Relaxed structures: WCl3Br

Hydrostatic pressure was applied to WCl3Br. The atoms and the lattice relaxed at each pressure.

WCl3Br (C2/m), relaxed in r2SCAN+D3(BJ) (VASP):
{"group": "C2/m", "cell": {"a": 12.132, "b": 6.606, "c": 8.008, "beta": 130.52}, "sites": [["Br", "4i", 0.1906, 0.5, 0.1815], ["Cl", "4i", 0.2136, 0, 0.2033], ["Cl", "8j", 0.0072, 0.2352, 0.2916], ["W", "4g", 0, 0.1982, 0]]}

WCl3Br (C2/m), relaxed in rev-vdW-DF2 (VASP):
{"group": "C2/m", "cell": {"a": 11.964, "b": 6.616, "c": 8.061, "beta": 130.72}, "sites": [["Br", "4i", 0.1942, 0.5, 0.1743], ["Cl", "4i", 0.2174, 0, 0.1952], ["Cl", "8j", 0.0165, 0.2352, 0.2995], ["W", "4g", 0, 0.1996, 0]]}

WCl3Br (C2/m), relaxed in HSE06+D3 (VASP):
{"group": "C2/m", "cell": {"a": 12.566, "b": 6.593, "c": 8.174, "beta": 130.34}, "sites": [["Br", "4i", 0.1822, 0.5, 0.1784], ["Cl", "4i", 0.2046, 0, 0.2004], ["Cl", "8j", 0.0034, 0.2341, 0.2809], ["W", "4g", 0, 0.1971, 0]]}

WCl3Br (C2/m), relaxed in vdW-DF-C09 (SIESTA):
{"group": "C2/m", "cell": {"a": 11.662, "b": 6.571, "c": 7.981, "beta": 130.91}, "sites": [["Br", "4i", 0.1997, 0.5, 0.1725], ["Cl", "4i", 0.223, 0, 0.1927], ["Cl", "8j", 0.0228, 0.2356, 0.3072], ["W", "4g", 0, 0.2004, 0]]}

WCl3Br (C2/m), at 0.5 GPa, relaxed in r2SCAN+D3(BJ) (VASP):
{"group": "C2/m", "cell": {"a": 11.927, "b": 6.589, "c": 7.97, "beta": 130.6}, "sites": [["Br", "4i", 0.1936, 0.5, 0.1771], ["Cl", "4i", 0.2172, 0, 0.1988], ["Cl", "8j", 0.0136, 0.2355, 0.2987], ["W", "4g", 0, 0.1984, 0]]}

WCl3Br (C2/m), at 0.5 GPa, relaxed in rev-vdW-DF2 (VASP):
{"group": "C2/m", "cell": {"a": 11.816, "b": 6.599, "c": 8.003, "beta": 130.86}, "sites": [["Br", "4i", 0.1967, 0.5, 0.1748], ["Cl", "4i", 0.2204, 0, 0.1961], ["Cl", "8j", 0.0184, 0.2356, 0.3032], ["W", "4g", 0, 0.1999, 0]]}

WCl3Br (C2/m), at 0.5 GPa, relaxed in vdW-DF-C09 (SIESTA):
{"group": "C2/m", "cell": {"a": 11.534, "b": 6.556, "c": 7.955, "beta": 131.2}, "sites": [["Br", "4i", 0.2023, 0.5, 0.1724], ["Cl", "4i", 0.226, 0, 0.193], ["Cl", "8j", 0.0258, 0.236, 0.3107], ["W", "4g", 0, 0.2009, 0]]}

WCl3Br (C2/m), at 1 GPa, relaxed in r2SCAN+D3(BJ) (VASP):
{"group": "C2/m", "cell": {"a": 11.814, "b": 6.574, "c": 7.924, "beta": 130.72}, "sites": [["Br", "4i", 0.1955, 0.5, 0.1779], ["Cl", "4i", 0.2195, 0, 0.1999], ["Cl", "8j", 0.0147, 0.2358, 0.3013], ["W", "4g", 0, 0.1987, 0]]}

WCl3Br (C2/m), at 1 GPa, relaxed in rev-vdW-DF2 (VASP):
{"group": "C2/m", "cell": {"a": 11.687, "b": 6.583, "c": 7.966, "beta": 131.03}, "sites": [["Br", "4i", 0.199, 0.5, 0.1745], ["Cl", "4i", 0.2231, 0, 0.1961], ["Cl", "8j", 0.021, 0.2359, 0.3067], ["W", "4g", 0, 0.2003, 0]]}

WCl3Br (C2/m), at 1 GPa, relaxed in HSE06+D3 (VASP):
{"group": "C2/m", "cell": {"a": 12.112, "b": 6.558, "c": 7.984, "beta": 130.5}, "sites": [["Br", "4i", 0.189, 0.5, 0.179], ["Cl", "4i", 0.2125, 0, 0.2013], ["Cl", "8j", 0.0084, 0.2347, 0.292], ["W", "4g", 0, 0.1976, 0]]}

WCl3Br (C2/m), at 1 GPa, relaxed in vdW-DF-C09 (SIESTA):
{"group": "C2/m", "cell": {"a": 11.436, "b": 6.543, "c": 7.92, "beta": 131.35}, "sites": [["Br", "4i", 0.2041, 0.5, 0.1728], ["Cl", "4i", 0.2281, 0, 0.1937], ["Cl", "8j", 0.0275, 0.2363, 0.3132], ["W", "4g", 0, 0.2012, 0]]}

WCl3Br (C2/m), at 1.5 GPa, relaxed in r2SCAN+D3(BJ) (VASP):
{"group": "C2/m", "cell": {"a": 11.693, "b": 6.559, "c": 7.897, "beta": 130.84}, "sites": [["Br", "4i", 0.1975, 0.5, 0.1766], ["Cl", "4i", 0.2219, 0, 0.1988], ["Cl", "8j", 0.0177, 0.236, 0.3048], ["W", "4g", 0, 0.1989, 0]]}

WCl3Br (C2/m), at 1.5 GPa, relaxed in rev-vdW-DF2 (VASP):
{"group": "C2/m", "cell": {"a": 11.575, "b": 6.569, "c": 7.934, "beta": 131.17}, "sites": [["Br", "4i", 0.2011, 0.5, 0.1743], ["Cl", "4i", 0.2254, 0, 0.196], ["Cl", "8j", 0.0232, 0.2363, 0.3097], ["W", "4g", 0, 0.2006, 0]]}

WCl3Br (C2/m), at 1.5 GPa, relaxed in HSE06+D3 (VASP):
{"group": "C2/m", "cell": {"a": 11.951, "b": 6.542, "c": 7.929, "beta": 130.55}, "sites": [["Br", "4i", 0.1914, 0.5, 0.1783], ["Cl", "4i", 0.2154, 0, 0.2007], ["Cl", "8j", 0.011, 0.235, 0.2962], ["W", "4g", 0, 0.1979, 0]]}

WCl3Br (C2/m), at 1.5 GPa, relaxed in vdW-DF-C09 (SIESTA):
{"group": "C2/m", "cell": {"a": 11.353, "b": 6.531, "c": 7.89, "beta": 131.49}, "sites": [["Br", "4i", 0.2057, 0.5, 0.1733], ["Cl", "4i", 0.23, 0, 0.1944], ["Cl", "8j", 0.0289, 0.2366, 0.3154], ["W", "4g", 0, 0.2016, 0]]}

WCl3Br (C2/m), at 2 GPa, relaxed in r2SCAN+D3(BJ) (VASP):
{"group": "C2/m", "cell": {"a": 11.598, "b": 6.545, "c": 7.87, "beta": 130.95}, "sites": [["Br", "4i", 0.1991, 0.5, 0.1763], ["Cl", "4i", 0.2238, 0, 0.1987], ["Cl", "8j", 0.0196, 0.2363, 0.3074], ["W", "4g", 0, 0.1992, 0]]}

WCl3Br (C2/m), at 2 GPa, relaxed in rev-vdW-DF2 (VASP):
{"group": "C2/m", "cell": {"a": 11.481, "b": 6.556, "c": 7.905, "beta": 131.31}, "sites": [["Br", "4i", 0.2028, 0.5, 0.1744], ["Cl", "4i", 0.2273, 0, 0.1963], ["Cl", "8j", 0.0249, 0.2365, 0.3121], ["W", "4g", 0, 0.201, 0]]}

WCl3Br (C2/m), at 2 GPa, relaxed in HSE06+D3 (VASP):
{"group": "C2/m", "cell": {"a": 11.826, "b": 6.528, "c": 7.884, "beta": 130.64}, "sites": [["Br", "4i", 0.1934, 0.5, 0.1784], ["Cl", "4i", 0.2178, 0, 0.2009], ["Cl", "8j", 0.0127, 0.2352, 0.2993], ["W", "4g", 0, 0.1981, 0]]}

WCl3Br (C2/m), at 2 GPa, relaxed in vdW-DF-C09 (SIESTA):
{"group": "C2/m", "cell": {"a": 11.271, "b": 6.521, "c": 7.87, "beta": 131.67}, "sites": [["Br", "4i", 0.2073, 0.5, 0.1734], ["Cl", "4i", 0.2318, 0, 0.1949], ["Cl", "8j", 0.0306, 0.2368, 0.3175], ["W", "4g", 0, 0.2019, 0]]}
